Relaxed structures from a DFT study of interstitial H in amorphous Ga2O3

They can include metastable forms and reference structures, such as a clean host or a free molecule. Learned potentials proposed many of the starting structures, and made any amorphous part.

A periodic cell (72 Ga, 1 H and 108 O atoms, charge +1), relaxed in r2SCAN:
181
Lattice="12.7443 0 0 0 12.7443 0 0 0 12.7443" pbc="T T T"
O 3.407 11.149 0.213
Ga 7.851 12.041 0.151
O 4.309 3.769 0.517
O 8.885 10.504 0.62
O 0.888 12.346 0.573
O 10.787 3.897 0.674
O 9.788 7.731 0.695
Ga 1.668 10.671 0.666
O 6.206 11.324 0.746
O 0.712 2.425 0.798
Ga 8.039 7.092 0.757
Ga 11.771 12.301 0.814
O 1.622 5.202 0.921
O 7.799 5.31 0.892
O 5.199 6.322 0.901
Ga 8.728 3.663 1.025
Ga 5.991 4.552 1.107
Ga 1.969 1.166 1.184
Ga 5.984 9.534 1.151
O 12.692 7.476 1.322
O 6.915 2.965 1.382
O 8.242 0.52 1.474
Ga 11.878 2.719 1.568
O 11.501 10.648 1.644
Ga 4.492 11.831 1.607
Ga 2.905 4.076 1.678
O 11.119 0.986 1.813
O 7.063 8.262 1.865
Ga 10.971 7.27 1.982
O 3.106 7.684 2.025
Ga 1.518 6.693 2.135
O 5.151 0.652 2.242
Ga 6.811 1.426 2.324
O 1.496 9.887 2.326
Ga 9.688 10.348 2.314
O 4.681 10.16 2.449
O 2.753 2.471 2.465
O 2.73 12.7 2.596
O 9.294 3.041 2.663
Ga 4.607 6.541 2.7
Ga 9.436 1.059 2.876
O 5.694 4.978 2.987
Ga 3.146 9.267 2.979
O 3.085 5.36 3.053
O 10.435 6.071 3.147
O 10.712 8.804 3.101
Ga 12.517 9.993 3.135
O 12.01 3.615 3.209
Ga 3.967 1.486 3.429
Ga 10.296 4.329 3.532
O 8.117 10.088 3.513
O 9.957 11.906 3.543
Ga 7.025 8.575 3.824
O 0.071 11.694 3.779
O 7.752 1.058 3.882
O 0.922 6.58 3.925
O 5.324 7.779 3.917
Ga 1.664 12.632 4.184
O 5.516 2.244 4.254
O 8.304 7.302 4.309
Ga 11.548 0.034 4.535
O 10.437 1.556 4.495
Ga 0.182 2.941 4.619
Ga 5.65 4.051 4.553
O 0.35 1.154 4.712
Ga 9.971 8.052 4.693
O 3.035 9.1 4.744
Ga 2.291 5.497 4.807
O 12.678 9.268 4.887
Ga 8.909 11.112 4.911
O 3.02 1.276 5.033
O 1.791 3.709 5.008
O 9.402 4.496 5.161
H 9.859 1.562 5.285
Ga 6.685 0.954 5.378
Ga 0.1 7.347 5.429
O 2.508 11.582 5.412
Ga 8.171 5.875 5.546
O 9.94 9.716 5.541
O 3.354 6.723 5.712
Ga 4.536 8.249 5.657
O 4.232 4.253 5.785
O 6.658 4.944 5.791
O 11.047 7.036 5.834
O 6.383 9.367 5.764
O 5.337 12.374 5.773
O 7.862 12.112 6
O 11.998 3.631 6.071
Ga 1.961 9.908 6.105
Ga 3.064 2.861 6.185
O 10.98 12.023 6.175
Ga 11.636 10.183 6.338
Ga 3.632 0.022 6.416
O 1.06 5.829 6.482
Ga 10.245 3.697 6.615
Ga 6.445 11.062 6.58
O 1.048 8.248 6.837
O 6.922 2.009 6.876
O 8.51 7.127 6.894
O 5.637 7.211 6.866
O 9.796 1.978 7.064
Ga 5.123 5.417 7.074
O 0.524 10.796 7.126
O 3.462 9.238 7.184
O 4.038 1.689 7.307
Ga 0.495 4.293 7.28
Ga 2.454 6.985 7.346
Ga 7.108 8.29 7.339
Ga 10.768 0.399 7.638
O 2.035 3.35 7.714
Ga 10.235 6.951 7.706
O 9.731 4.978 7.822
O 11.179 8.991 7.754
O 8.155 9.961 7.895
O 2.83 11.994 8.001
Ga 8.177 1.503 8.16
O 3.608 5.77 8.207
O 12.471 0.781 8.264
Ga 5.47 2.305 8.258
O 5.664 10.885 8.254
O 5.731 4.157 8.402
Ga 0.95 12.05 8.415
Ga 0.047 8.174 8.47
Ga 3.861 10.489 8.495
O 11.909 6.536 8.572
O 9.297 0.147 8.735
O 12.283 3.833 8.769
Ga 9.802 9.716 8.926
O 6.455 0.977 9.136
O 1.865 7.351 9.143
O 6.634 8.343 9.22
O 9.553 7.778 9.312
Ga 8.92 4.47 9.389
O 10.983 11.197 9.393
O 8.22 2.794 9.523
Ga 2.61 3.133 9.471
Ga 7.077 10.153 9.51
Ga 12.509 2.168 9.676
O 7.592 5.637 9.848
O 0.453 9.356 9.776
O 4.243 2.55 10.02
Ga 11.882 5.309 9.99
Ga 3.143 6.152 9.982
O 1.53 1.759 10.055
Ga 5.977 4.781 10.139
Ga 7.937 7.401 10.12
O 3.533 9.634 10.108
O 1.019 11.864 10.3
Ga 5.654 0.029 10.441
O 8.76 10.108 10.49
O 3.912 12.201 10.488
Ga 10.043 12.682 10.514
O 10.968 1.705 10.576
O 2.264 4.617 10.58
O 10.213 4.824 10.618
Ga 2.015 8.7 10.577
O 4.898 6.146 10.712
Ga 12.197 10.682 10.745
O 6.17 11.034 10.869
Ga 2.339 0.326 10.964
Ga 7.521 2.096 11.242
O 12.506 3.779 11.227
O 8.378 0.207 11.359
O 0.003 6.421 11.368
O 6.249 3.61 11.495
Ga 4.443 10.508 11.483
O 2.766 7.262 11.568
O 11.216 9.161 11.612
Ga 10.66 3.283 11.651
O 11.222 11.954 11.843
O 5.974 1.125 11.91
Ga 4.625 2.476 11.917
O 7.88 7.962 11.863
Ga 1.002 4.899 11.97
Ga 9.393 9.219 12.061
O 8.907 2.821 12.163
Ga 4.492 7.202 12.221
O 1.109 9.408 12.189
Ga 12.505 8.035 12.276
O 3.083 1.285 12.412
O 5.048 8.946 12.418

A periodic cell (72 Ga, 1 H and 108 O atoms, charge +1), relaxed in HSE06:
181
Lattice="12.7443 0 0 0 12.7443 0 0 0 12.7443" pbc="T T T"
O 3.422 11.148 0.217
Ga 7.868 12.038 0.16
O 4.317 3.778 0.502
O 8.901 10.503 0.626
O 0.895 12.334 0.582
O 10.773 3.86 0.677
O 9.785 7.729 0.7
Ga 1.681 10.668 0.666
O 6.223 11.304 0.736
O 0.709 2.408 0.838
Ga 8.048 7.076 0.753
Ga 11.782 12.294 0.82
O 1.63 5.201 0.909
O 7.788 5.299 0.896
O 5.18 6.323 0.905
Ga 8.712 3.644 1.017
Ga 5.984 4.556 1.128
Ga 5.982 9.516 1.136
Ga 1.977 1.162 1.188
O 12.686 7.462 1.321
O 6.901 2.965 1.393
O 8.231 0.518 1.484
Ga 11.868 2.701 1.58
Ga 4.524 11.817 1.596
Ga 2.915 4.081 1.666
O 11.506 10.65 1.663
O 11.11 0.97 1.816
O 7.064 8.25 1.851
Ga 10.968 7.271 1.986
O 3.09 7.684 2.048
Ga 1.511 6.683 2.136
O 5.159 0.624 2.267
Ga 6.806 1.427 2.333
O 1.505 9.895 2.329
Ga 9.696 10.339 2.32
O 2.789 2.476 2.445
O 4.684 10.146 2.431
O 2.722 12.718 2.609
O 9.282 3.03 2.657
Ga 4.588 6.543 2.7
Ga 9.429 1.051 2.878
O 5.665 4.978 2.991
O 3.064 5.364 3.046
Ga 3.149 9.271 2.985
O 10.413 6.05 3.111
O 10.705 8.797 3.103
Ga 12.53 10.006 3.14
O 11.992 3.599 3.219
Ga 3.964 1.477 3.429
Ga 10.281 4.321 3.519
O 8.12 10.065 3.512
O 9.948 11.897 3.547
Ga 7.029 8.553 3.803
O 0.071 11.702 3.786
O 7.745 1.057 3.887
O 0.911 6.584 3.927
O 5.325 7.778 3.909
Ga 1.658 12.645 4.187
O 5.513 2.244 4.252
O 8.31 7.305 4.322
Ga 11.546 0.034 4.536
O 10.43 1.543 4.49
Ga 0.18 2.947 4.625
Ga 5.648 4.048 4.554
O 0.345 1.162 4.705
Ga 9.966 8.075 4.703
Ga 2.276 5.506 4.803
O 3.061 9.136 4.752
O 12.665 9.274 4.884
Ga 8.894 11.101 4.901
O 3.02 1.291 5.038
O 1.785 3.72 5.016
O 9.411 4.501 5.159
H 9.865 1.564 5.285
Ga 6.679 0.946 5.379
Ga 0.098 7.361 5.429
O 2.491 11.604 5.426
Ga 8.176 5.871 5.546
O 9.944 9.733 5.545
O 3.334 6.739 5.696
Ga 4.541 8.246 5.652
O 4.236 4.261 5.784
O 6.666 4.936 5.781
O 11.045 7.054 5.83
O 6.374 9.359 5.775
O 5.326 12.375 5.775
O 7.843 12.089 5.985
O 12.005 3.623 6.086
Ga 1.977 9.921 6.12
Ga 3.07 2.872 6.186
O 11.003 12.032 6.182
Ga 11.643 10.19 6.342
Ga 3.627 0.035 6.417
O 1.054 5.836 6.486
Ga 10.25 3.703 6.608
Ga 6.424 11.055 6.57
O 1.046 8.256 6.832
O 6.916 1.978 6.889
O 8.51 7.12 6.894
O 5.638 7.2 6.851
O 9.798 1.983 7.047
Ga 5.126 5.413 7.073
O 0.532 10.791 7.142
O 3.462 9.244 7.189
O 4.044 1.696 7.305
Ga 0.506 4.295 7.28
Ga 2.449 6.991 7.337
Ga 7.107 8.285 7.333
Ga 10.774 0.418 7.629
O 2.045 3.357 7.714
Ga 10.239 6.952 7.703
O 9.746 4.978 7.82
O 11.181 9.004 7.755
O 8.152 9.953 7.902
O 2.833 11.998 8.001
Ga 8.188 1.514 8.16
O 3.612 5.788 8.194
O 5.663 10.886 8.249
O 12.469 0.782 8.274
Ga 5.469 2.302 8.27
O 5.723 4.156 8.401
Ga 0.954 12.057 8.417
Ga 0.047 8.184 8.468
Ga 3.862 10.495 8.495
O 11.907 6.549 8.578
O 9.317 0.173 8.738
O 12.311 3.845 8.781
Ga 9.792 9.711 8.928
O 1.872 7.364 9.131
O 6.466 1.007 9.178
O 6.638 8.334 9.21
O 9.554 7.777 9.302
Ga 8.929 4.48 9.385
O 10.958 11.189 9.416
O 8.236 2.805 9.51
Ga 2.603 3.137 9.473
Ga 7.071 10.142 9.505
Ga 12.51 2.178 9.68
O 7.599 5.64 9.841
O 0.438 9.341 9.8
O 4.231 2.549 10.019
Ga 11.886 5.317 9.991
Ga 3.147 6.158 9.967
O 1.526 1.764 10.054
Ga 5.987 4.784 10.13
Ga 7.944 7.405 10.113
O 3.518 9.651 10.107
O 1.018 11.866 10.296
Ga 5.649 0.029 10.45
O 8.744 10.073 10.494
O 3.908 12.207 10.493
Ga 10.053 12.692 10.52
O 10.977 1.713 10.585
O 2.262 4.629 10.566
O 10.222 4.822 10.612
Ga 2.015 8.699 10.574
O 4.899 6.137 10.704
Ga 12.187 10.684 10.746
O 6.156 11.03 10.851
Ga 2.338 0.332 10.959
Ga 7.515 2.092 11.217
O 12.506 3.794 11.239
O 8.389 0.199 11.367
O 0.008 6.433 11.364
O 6.248 3.591 11.462
O 2.779 7.263 11.547
Ga 4.44 10.506 11.478
O 11.221 9.169 11.638
Ga 10.656 3.287 11.651
O 11.237 11.965 11.848
O 5.973 1.124 11.913
Ga 4.63 2.477 11.909
O 7.895 7.938 11.861
Ga 1.008 4.918 11.958
O 8.892 2.826 12.146
Ga 9.394 9.211 12.068
Ga 4.498 7.192 12.207
O 1.129 9.392 12.201
Ga 12.512 8.041 12.281
O 3.075 1.289 12.406
O 5.047 8.938 12.406

A periodic cell (72 Ga and 108 O atoms), relaxed in r2SCAN:
180
Lattice="12.7443 0 0 0 12.7443 0 0 0 12.7443" pbc="T T T"
O 3.433 11.141 0.224
Ga 7.901 12.071 0.238
O 4.196 3.775 0.493
O 0.93 12.406 0.546
O 8.918 10.511 0.635
O 10.845 3.955 0.677
O 9.772 7.716 0.679
Ga 1.679 10.7 0.654
O 6.235 11.316 0.73
O 1.592 5.264 0.849
Ga 8.019 7.081 0.77
Ga 11.802 12.348 0.791
O 7.763 5.307 0.928
O 5.183 6.311 0.878
O 0.961 2.615 1.01
Ga 8.711 3.692 1.077
Ga 5.923 4.504 1.052
Ga 5.992 9.522 1.109
Ga 2.07 1.139 1.24
O 12.684 7.492 1.298
O 6.907 2.942 1.409
O 8.353 0.531 1.557
Ga 11.986 2.826 1.562
Ga 2.699 3.96 1.627
O 11.539 10.704 1.639
Ga 4.525 11.809 1.636
O 11.201 1.103 1.662
O 7.068 8.278 1.864
Ga 10.972 7.316 1.972
O 3.088 7.668 2.011
Ga 1.499 6.673 2.128
O 5.301 0.551 2.34
O 1.51 9.909 2.309
Ga 9.71 10.402 2.335
Ga 6.933 1.431 2.424
O 4.707 10.121 2.44
O 2.943 2.399 2.501
O 2.805 12.632 2.591
O 9.33 3.103 2.688
Ga 4.538 6.486 2.675
Ga 9.622 1.15 2.984
O 5.599 4.93 2.952
O 2.948 5.314 3.001
Ga 3.152 9.254 2.952
O 10.703 8.848 3.082
Ga 12.549 10.093 3.137
O 12.102 3.735 3.201
O 10.428 6.136 3.16
Ga 4.13 1.443 3.466
Ga 10.356 4.383 3.54
O 8.117 10.125 3.522
O 10.026 11.921 3.564
O 0.132 11.814 3.73
Ga 6.992 8.613 3.825
O 0.862 6.6 3.909
O 5.301 7.738 3.889
O 7.913 1.095 3.965
Ga 1.754 12.657 4.233
O 5.66 2.229 4.256
O 8.271 7.327 4.299
O 10.797 1.659 4.382
Ga 5.63 4.039 4.535
Ga 11.643 0.083 4.661
Ga 12.711 2.78 4.655
Ga 9.944 8.073 4.657
O 3.001 9.059 4.714
Ga 2.178 5.425 4.769
O 12.683 9.336 4.872
Ga 8.951 11.156 4.907
O 3.129 1.237 5.014
O 1.655 3.643 5.034
O 0.519 1.093 5.07
O 9.369 4.524 5.129
Ga 6.807 0.96 5.428
Ga 0.059 7.359 5.407
O 2.587 11.547 5.42
Ga 8.137 5.888 5.513
O 9.931 9.718 5.54
Ga 4.489 8.183 5.608
O 3.306 6.651 5.655
O 6.378 9.351 5.733
O 4.213 4.181 5.767
O 6.617 4.964 5.761
O 11.01 7.066 5.82
O 5.399 12.398 5.802
O 7.898 12.101 6.041
Ga 2.989 2.825 6.15
O 11.901 3.652 6.077
Ga 1.939 9.895 6.074
O 10.955 12.01 6.216
Ga 3.687 0.008 6.444
Ga 11.616 10.183 6.353
O 1.008 5.819 6.461
Ga 10.136 3.627 6.561
Ga 6.472 11.039 6.572
O 1.006 8.24 6.81
O 6.946 2.048 6.909
O 8.464 7.105 6.891
O 5.585 7.2 6.851
Ga 5.085 5.389 7.045
O 0.526 10.802 7.112
O 9.768 1.996 7.242
Ga 0.459 4.256 7.228
O 3.42 9.179 7.157
O 3.996 1.69 7.326
Ga 2.415 6.959 7.295
Ga 7.066 8.271 7.327
Ga 10.719 0.408 7.66
O 2.003 3.333 7.7
Ga 10.191 6.91 7.689
O 9.683 4.938 7.806
O 11.163 8.993 7.758
O 8.129 9.941 7.894
O 2.839 11.971 8.006
Ga 8.146 1.488 8.238
Ga 5.458 2.305 8.229
O 3.574 5.751 8.165
O 5.641 10.813 8.217
O 12.436 0.765 8.294
O 5.719 4.161 8.4
Ga 0.947 12.057 8.4
O 11.872 6.522 8.54
Ga 0.02 8.153 8.455
Ga 3.842 10.433 8.451
O 9.258 0.109 8.789
O 12.31 3.832 8.779
Ga 9.783 9.699 8.93
O 6.393 0.914 9.071
O 1.851 7.353 9.103
O 6.614 8.314 9.215
O 9.53 7.756 9.299
Ga 2.592 3.132 9.446
Ga 8.895 4.438 9.386
O 10.959 11.175 9.402
Ga 7.052 10.128 9.504
O 8.127 2.787 9.604
Ga 12.493 2.166 9.677
O 0.425 9.331 9.77
O 7.579 5.614 9.873
Ga 3.129 6.159 9.938
O 4.239 2.6 10.024
Ga 11.862 5.295 9.954
O 1.522 1.755 10.06
Ga 5.953 4.766 10.149
Ga 7.921 7.384 10.123
O 3.512 9.634 10.09
O 1.015 11.848 10.286
Ga 5.647 0.035 10.448
O 2.241 4.633 10.531
O 8.734 10.078 10.493
O 3.9 12.213 10.507
Ga 10.029 12.686 10.543
O 10.954 1.716 10.6
O 10.206 4.798 10.599
Ga 1.996 8.7 10.555
O 4.873 6.152 10.68
Ga 12.186 10.674 10.735
O 6.145 11.03 10.84
Ga 2.318 0.316 10.971
O 12.515 3.763 11.248
Ga 7.509 2.132 11.345
O 12.716 6.446 11.311
O 8.376 0.229 11.423
O 2.74 7.263 11.537
Ga 4.426 10.513 11.463
O 6.217 3.675 11.59
O 11.199 9.165 11.614
Ga 10.665 3.297 11.681
O 11.24 11.959 11.834
O 5.951 1.164 11.892
Ga 4.572 2.495 11.917
Ga 0.993 4.956 11.91
O 7.855 7.948 11.869
Ga 9.375 9.208 12.073
O 8.915 2.86 12.219
Ga 4.464 7.189 12.206
O 1.098 9.442 12.173
Ga 12.499 8.048 12.26
O 3.083 1.274 12.408
O 5.03 8.937 12.391

A periodic cell (72 Ga and 108 O atoms), relaxed in HSE06:
180
Lattice="12.7443 0 0 0 12.7443 0 0 0 12.7443" pbc="T T T"
O 3.441 11.143 0.227
Ga 7.909 12.064 0.236
O 4.213 3.778 0.484
O 8.925 10.506 0.637
O 0.932 12.39 0.56
O 10.833 3.912 0.676
O 9.768 7.712 0.684
Ga 1.689 10.695 0.655
O 6.243 11.304 0.731
O 1.599 5.256 0.848
Ga 8.025 7.069 0.764
Ga 11.807 12.333 0.799
O 7.748 5.299 0.925
O 5.16 6.311 0.886
O 0.946 2.594 1.024
Ga 8.691 3.674 1.063
Ga 5.915 4.512 1.088
Ga 5.987 9.514 1.109
Ga 2.07 1.14 1.232
O 12.675 7.476 1.302
O 6.888 2.944 1.413
O 8.338 0.532 1.55
Ga 11.973 2.792 1.566
Ga 2.723 3.971 1.623
Ga 4.538 11.803 1.633
O 11.192 1.077 1.671
O 11.54 10.696 1.656
O 7.062 8.264 1.853
Ga 10.963 7.308 1.98
O 3.071 7.67 2.039
Ga 1.491 6.666 2.13
O 5.289 0.543 2.35
O 1.516 9.919 2.316
Ga 9.713 10.387 2.337
Ga 6.918 1.423 2.41
O 4.7 10.116 2.429
O 2.958 2.407 2.478
O 2.794 12.651 2.6
O 9.305 3.091 2.674
Ga 4.525 6.495 2.68
Ga 9.596 1.138 2.984
O 5.585 4.939 2.965
O 2.944 5.32 3.001
Ga 3.149 9.258 2.966
O 10.411 6.099 3.125
O 10.687 8.833 3.087
Ga 12.556 10.102 3.144
O 12.081 3.709 3.201
Ga 4.116 1.444 3.466
Ga 10.337 4.358 3.523
O 8.113 10.096 3.522
O 10.001 11.906 3.555
O 0.12 11.813 3.749
Ga 6.997 8.586 3.811
O 0.86 6.604 3.914
O 5.3 7.742 3.887
O 7.878 1.079 3.953
Ga 1.741 12.665 4.226
O 5.638 2.233 4.263
O 8.28 7.325 4.311
O 10.747 1.647 4.381
Ga 5.633 4.039 4.542
Ga 11.63 0.102 4.648
Ga 0.003 2.818 4.654
Ga 9.938 8.098 4.675
O 3.027 9.096 4.73
Ga 2.179 5.449 4.771
O 12.664 9.333 4.869
Ga 8.93 11.145 4.892
O 0.506 1.118 5.016
O 3.119 1.256 5.019
O 1.674 3.667 5.039
O 9.383 4.519 5.128
Ga 6.788 0.951 5.423
Ga 0.059 7.377 5.407
O 2.564 11.572 5.431
Ga 8.152 5.879 5.516
O 9.932 9.739 5.545
Ga 4.499 8.19 5.614
O 3.293 6.677 5.653
O 6.369 9.343 5.747
O 4.221 4.202 5.771
O 6.632 4.957 5.758
O 11.012 7.081 5.817
O 5.383 12.395 5.805
O 7.875 12.082 6.022
O 11.922 3.643 6.088
Ga 1.962 9.911 6.099
Ga 3.007 2.843 6.155
O 10.986 12.024 6.216
Ga 3.676 0.022 6.441
Ga 11.624 10.196 6.352
O 1.008 5.828 6.469
Ga 10.154 3.629 6.553
Ga 6.451 11.033 6.566
O 5.592 7.192 6.841
O 1.011 8.249 6.808
O 6.942 2.016 6.915
O 8.472 7.102 6.888
Ga 5.094 5.39 7.05
O 0.535 10.796 7.127
O 9.776 2.006 7.237
Ga 0.472 4.264 7.237
O 3.428 9.199 7.169
O 4.007 1.698 7.32
Ga 2.411 6.962 7.295
Ga 7.072 8.267 7.323
Ga 10.727 0.424 7.647
O 2.015 3.342 7.701
Ga 10.2 6.907 7.685
O 9.701 4.939 7.799
O 11.171 9.009 7.755
O 8.129 9.933 7.9
O 2.839 11.979 8.005
Ga 8.159 1.494 8.234
Ga 5.461 2.3 8.24
O 3.582 5.77 8.162
O 5.646 10.821 8.223
O 12.437 0.764 8.3
O 5.712 4.158 8.4
Ga 0.95 12.06 8.405
O 11.876 6.536 8.55
Ga 0.021 8.167 8.451
Ga 3.847 10.45 8.464
O 9.28 0.127 8.785
O 12.332 3.842 8.787
Ga 9.777 9.695 8.927
O 6.407 0.94 9.107
O 1.858 7.363 9.099
O 6.622 8.306 9.206
O 9.536 7.755 9.286
Ga 8.908 4.444 9.375
O 10.94 11.165 9.423
Ga 2.587 3.135 9.451
Ga 7.051 10.118 9.502
O 8.148 2.794 9.586
Ga 12.493 2.172 9.677
O 0.416 9.319 9.792
O 7.591 5.617 9.86
Ga 3.135 6.163 9.932
O 4.226 2.588 10.02
Ga 11.869 5.304 9.96
O 1.517 1.76 10.058
Ga 5.968 4.772 10.14
Ga 7.933 7.386 10.114
O 3.502 9.65 10.095
O 1.016 11.85 10.284
Ga 5.646 0.032 10.454
O 2.244 4.641 10.526
O 8.723 10.044 10.494
O 3.901 12.214 10.509
Ga 10.039 12.691 10.544
O 10.964 1.72 10.605
O 10.215 4.795 10.59
Ga 1.998 8.698 10.555
O 4.878 6.144 10.679
Ga 12.177 10.672 10.737
O 6.137 11.025 10.832
Ga 2.322 0.323 10.959
Ga 7.504 2.13 11.315
O 12.513 3.779 11.251
O 12.725 6.452 11.316
O 8.386 0.219 11.422
O 6.218 3.65 11.546
O 2.757 7.264 11.523
Ga 4.427 10.51 11.466
O 11.204 9.168 11.638
Ga 10.661 3.298 11.676
O 11.253 11.964 11.837
O 5.955 1.159 11.892
Ga 4.584 2.495 11.907
Ga 0.998 4.961 11.908
O 7.871 7.925 11.864
Ga 9.377 9.199 12.077
O 8.9 2.864 12.198
Ga 4.475 7.184 12.196
O 1.117 9.422 12.187
Ga 12.505 8.049 12.269
O 3.077 1.278 12.4
O 5.032 8.932 12.39

A periodic cell (72 Ga, 1 H and 108 O atoms, charge +1), relaxed in r2SCAN:
181
Lattice="12.7443 0 0 0 12.7443 0 0 0 12.7443" pbc="T T T"
Ga 7.808 12.081 0.146
O 3.37 11.119 0.211
O 4.293 3.751 0.526
O 8.814 10.531 0.514
O 10.82 3.864 0.637
O 0.827 12.307 0.636
Ga 1.636 10.649 0.687
O 6.147 11.348 0.707
O 0.746 2.435 0.782
O 1.626 5.187 0.903
O 7.804 5.357 0.852
O 5.177 6.314 0.888
Ga 8.095 7.138 0.863
Ga 11.702 12.222 0.874
Ga 8.758 3.724 1.022
Ga 5.99 4.564 1.064
O 9.701 8.114 1.126
Ga 5.931 9.563 1.14
Ga 1.948 1.138 1.2
O 12.664 7.392 1.307
O 6.929 3.003 1.371
O 8.214 0.534 1.468
Ga 11.899 2.699 1.544
Ga 4.447 11.86 1.599
Ga 2.884 4.051 1.68
O 11.404 10.549 1.702
O 11.127 0.981 1.792
O 6.995 8.285 1.863
O 3.101 7.688 2.011
Ga 1.527 6.672 2.128
Ga 11.018 7.192 2.114
Ga 9.652 9.882 2.087
O 5.156 0.668 2.239
Ga 6.816 1.469 2.323
O 1.453 9.849 2.34
O 4.654 10.179 2.442
O 2.735 2.455 2.487
O 9.294 2.982 2.618
O 2.74 12.677 2.585
O 10.124 5.813 2.696
Ga 4.589 6.529 2.684
Ga 9.444 1.042 2.868
O 5.667 4.968 2.964
O 3.039 5.372 3.042
Ga 3.125 9.269 2.967
O 12.047 3.632 3.18
Ga 12.493 9.993 3.203
O 10.945 8.643 3.313
Ga 3.98 1.495 3.432
O 8.28 9.992 3.438
Ga 10.298 4.233 3.511
O 10.018 12.062 3.59
O 0.063 11.733 3.725
Ga 7.031 8.564 3.822
O 7.755 1.092 3.879
O 0.886 6.609 3.922
O 5.333 7.747 3.899
Ga 1.663 12.629 4.177
O 5.521 2.253 4.257
O 8.37 7.321 4.263
Ga 11.544 0.097 4.518
O 10.479 1.694 4.515
Ga 5.664 4.061 4.542
Ga 0.2 2.959 4.608
O 0.373 1.176 4.685
O 3.06 9.12 4.735
Ga 2.266 5.518 4.817
Ga 8.958 11.168 4.782
Ga 9.939 8.159 4.856
O 3.036 1.265 5.032
O 1.814 3.717 5.008
O 0.062 9.378 4.993
O 9.463 4.522 5.143
H 9.864 1.631 5.268
Ga 6.696 0.944 5.367
O 2.483 11.584 5.429
Ga 8.206 5.878 5.484
Ga 0.113 7.379 5.455
Ga 4.545 8.236 5.612
O 9.983 9.84 5.574
O 3.364 6.727 5.692
O 6.416 9.352 5.666
O 4.267 4.252 5.794
O 6.693 4.96 5.762
O 11.062 7.035 5.83
O 5.348 12.362 5.775
O 7.871 12.083 5.918
O 12.034 3.659 6.067
Ga 1.904 9.897 6.063
Ga 3.087 2.862 6.177
O 11.087 12.106 6.204
Ga 3.643 0.011 6.417
Ga 11.682 10.279 6.397
O 1.087 5.848 6.475
Ga 6.481 11.031 6.531
Ga 10.283 3.712 6.607
O 5.66 7.22 6.84
O 8.562 7.166 6.811
O 6.95 2.006 6.861
O 1.042 8.242 6.874
O 9.819 2.022 7.12
Ga 5.136 5.423 7.069
O 3.43 9.155 7.178
O 0.565 10.794 7.224
O 4.047 1.685 7.304
Ga 0.535 4.311 7.279
Ga 7.128 8.27 7.327
Ga 2.508 7.067 7.353
Ga 10.81 0.463 7.652
O 2.071 3.364 7.715
Ga 10.245 6.912 7.706
O 11.19 9.012 7.739
O 9.719 4.981 7.812
O 8.122 9.939 7.836
O 2.873 11.985 8.016
Ga 8.186 1.487 8.164
Ga 5.497 2.294 8.228
O 3.638 5.821 8.199
O 5.65 10.792 8.184
O 12.51 0.804 8.302
O 5.727 4.152 8.395
Ga 0.038 8.174 8.484
Ga 3.845 10.431 8.457
Ga 0.993 12.08 8.456
O 11.913 6.531 8.568
O 9.321 0.138 8.718
O 12.304 3.834 8.754
Ga 9.793 9.722 8.866
O 6.445 0.923 9.076
O 1.864 7.351 9.157
O 6.661 8.301 9.227
O 9.553 7.781 9.267
Ga 8.92 4.441 9.382
O 10.98 11.181 9.415
O 8.183 2.78 9.528
Ga 2.64 3.117 9.466
Ga 7.037 10.132 9.46
Ga 12.539 2.186 9.708
O 7.595 5.617 9.83
O 0.422 9.323 9.823
O 4.268 2.542 10.033
Ga 11.894 5.29 9.974
Ga 3.14 6.151 9.977
O 1.563 1.747 10.064
Ga 5.971 4.772 10.137
Ga 7.973 7.368 10.12
O 3.512 9.637 10.101
O 1.029 11.852 10.337
Ga 5.662 0.034 10.428
O 8.727 10.125 10.399
O 3.922 12.209 10.514
Ga 10.043 12.664 10.513
O 10.978 1.678 10.575
O 2.273 4.606 10.567
O 10.226 4.796 10.596
Ga 2.007 8.69 10.593
O 4.897 6.145 10.705
Ga 12.192 10.666 10.764
O 6.16 11.026 10.824
Ga 2.349 0.315 10.992
O 12.521 3.737 11.201
O 8.375 0.227 11.347
Ga 7.524 2.111 11.267
O 12.74 6.385 11.362
O 6.24 3.63 11.521
Ga 4.432 10.522 11.47
Ga 10.661 3.25 11.637
O 2.761 7.256 11.576
O 11.176 9.103 11.634
O 5.983 1.13 11.897
Ga 4.62 2.469 11.929
O 8.107 7.866 11.88
O 11.193 11.898 11.875
Ga 1.007 4.864 11.96
Ga 9.361 9.308 11.957
O 8.899 2.863 12.158
Ga 4.489 7.202 12.21
O 1.075 9.381 12.212
Ga 12.494 7.997 12.281
O 3.091 1.249 12.447
O 5.072 8.943 12.376
